Relaxed crystal structures

Na2Zn(OH)4 (P21/c), relaxed in r2SCAN:
{"group": "P2_1/c", "cell": {"a": 7.78, "b": 6.414, "c": 10.925, "beta": 129.84}, "sites": [["Na", "4e", 0.0086, 0.0606, 0.2826], ["Na", "4e", 0.4852, 0.7499, 0.9931], ["Zn", "4e", 0.1843, 0.246, 0.6319], ["O", "4e", 0.1293, 0.7341, 0.9456], ["O", "4e", 0.1822, 0.1742, 0.9606], ["O", "4e", 0.328, 0.0228, 0.2896], ["O", "4e", 0.3259, -0.0071, 0.7598], ["H", "4e", 0.2099, 0.6725, 0.0504], ["H", "4e", 0.1829, 0.0235, 0.9731], ["H", "4e", 0.2668, 0.6018, 0.725], ["H", "4e", 0.453, 0.5282, 0.2638]]}

NaZnNi3O5 (P-1), relaxed in r2SCAN:
{"group": "P-1", "cell": {"a": 5.116, "b": 3.01, "c": 12.512, "alpha": 91.28, "beta": 96.84, "gamma": 91.66}, "sites": [["Na", "1a", 0, 0, 0], ["Na", "1e", 0.5, 0.5, 0], ["O", "2i", 0.6824, 0.0075, 0.1273], ["O", "2i", 0.2205, 0.5337, 0.1294], ["Ni", "2i", 0.3997, 0.0117, 0.2105], ["Zn", "2i", 0.8926, 0.5209, 0.2013], ["O", "2i", 0.1321, -0.0244, 0.31], ["O", "2i", 0.6082, 0.4423, 0.3113], ["Ni", "2i", 0.8047, -0.0123, 0.4039], ["Ni", "2i", 0.3053, 0.4925, 0.4045], ["O", "1f", 0.5, 0, 0.5], ["O", "1g", 0, 0.5, 0.5]]}

Na2ZnNiO4 (P2/c), relaxed in r2SCAN:
{"group": "P2/c", "cell": {"a": 5.529, "b": 6.011, "c": 5.082, "beta": 108.23}, "sites": [["Ni", "2e", 0, 0.1184, 0.25], ["Zn", "2e", 0, 0.6163, 0.25], ["Na", "2f", 0.5, 0.3782, 0.25], ["Na", "2f", 0.5, 0.8783, 0.25], ["O", "4g", 0.1894, 0.1094, -0.004], ["O", "4g", 0.2029, 0.6536, 0.9678]]}

NaZnFe2O4 (R-3m), relaxed in r2SCAN:
{"group": "R-3m", "cell": {"a": 3.018, "c": 30.966}, "sites": [["Na", "3a", 0, 0, 0], ["Zn", "3b", 0, 0, 0.5], ["Fe", "6c", 0, 0, 0.2495], ["O", "6c", 0, 0, 0.1271], ["O", "6c", 0, 0, 0.3846]]}

NaZnNi2O4 (C2/m), relaxed in r2SCAN:
{"group": "C2/m", "cell": {"a": 8.363, "b": 8.325, "c": 6.089, "beta": 134.35}, "sites": [["Na", "2a", 0, 0, 0], ["Na", "2d", 0, 0.5, 0.5], ["Ni", "2c", 0, 0, 0.5], ["Ni", "2b", 0, 0.5, 0], ["Zn", "4e", 0.25, 0.25, 0], ["Ni", "4f", 0.25, 0.25, 0.5], ["O", "4i", 0.2668, 0, 0.9855], ["O", "4i", 0.7655, 0, 0.484], ["O", "4g", 0, 0.2703, 0], ["O", "4h", 0, 0.2283, 0.5]]}

Na4Zn3Ni9O16 (P-1), relaxed in r2SCAN:
{"group": "P-1", "cell": {"a": 8.349, "b": 8.317, "c": 6.077, "alpha": 90, "beta": 134.39, "gamma": 90.06}, "sites": [["Na", "2i", 0.2486, 0.2492, -0.0007], ["Na", "2i", 0.7504, 0.2492, 0.501], ["Ni", "2i", 0.2486, 0.2497, 0.4976], ["Ni", "2i", 0.7497, 0.2494, -0.0005], ["Ni", "1a", 0, 0, 0], ["Zn", "1d", 0.5, 0, 0], ["Zn", "1c", 0, 0.5, 0], ["Zn", "1e", 0.5, 0.5, 0], ["Ni", "1b", 0, 0, 0.5], ["Ni", "1f", 0.5, 0, 0.5], ["Ni", "1g", 0, 0.5, 0.5], ["Ni", "1h", 0.5, 0.5, 0.5], ["O", "2i", 0.0173, 0.7511, 0.9857], ["O", "2i", 0.5161, 0.2474, 0.9852], ["O", "2i", 0.516, 0.7498, 0.4849], ["O", "2i", 0.0151, 0.2497, 0.4836], ["O", "2i", 0.7505, 0.0202, -0.0014], ["O", "2i", 0.2496, 0.5203, -0.001], ["O", "2i", 0.7567, 0.9785, 0.5127], ["O", "2i", 0.2508, 0.4789, 0.5011]]}

NaZnCo2O4 (Imma), relaxed in r2SCAN:
{"group": "Imma", "cell": {"a": 5.852, "b": 8.507, "c": 6.039}, "sites": [["Na", "4c", 0.25, 0.25, 0.25], ["Zn", "4a", 0, 0, 0], ["Co", "4b", 0, 0, 0.5], ["Co", "4d", 0.25, 0.25, 0.75], ["O", "4e", 0, 0.25, 0.5406], ["O", "4e", 0, 0.25, 0.962], ["O", "8g", 0.25, 0.5222, 0.25]]}

Na4Zn3Ni9O16 (P2/m), relaxed in r2SCAN:
{"group": "P2/m", "cell": {"a": 6.014, "b": 5.764, "c": 8.686, "beta": 90.2}, "sites": [["Na", "4o", 0.2506, 0.2507, 0.7494], ["Zn", "1a", 0, 0, 0], ["Zn", "1c", 0, 0, 0.5], ["Zn", "1e", 0.5, 0.5, 0], ["Ni", "1b", 0, 0.5, 0], ["Ni", "1d", 0.5, 0, 0], ["Ni", "1f", 0, 0.5, 0.5], ["Ni", "1g", 0.5, 0, 0.5], ["Ni", "1h", 0.5, 0.5, 0.5], ["Ni", "4o", 0.2501, 0.2502, 0.2514], ["O", "2m", 0.0442, 0, 0.2493], ["O", "2m", 0.4624, 0, 0.2521], ["O", "2n", 0.0377, 0.5, 0.2489], ["O", "2n", 0.4552, 0.5, 0.2582], ["O", "4o", 0.2501, 0.251, 0.4914], ["O", "4o", 0.2519, 0.2511, 0.009]]}
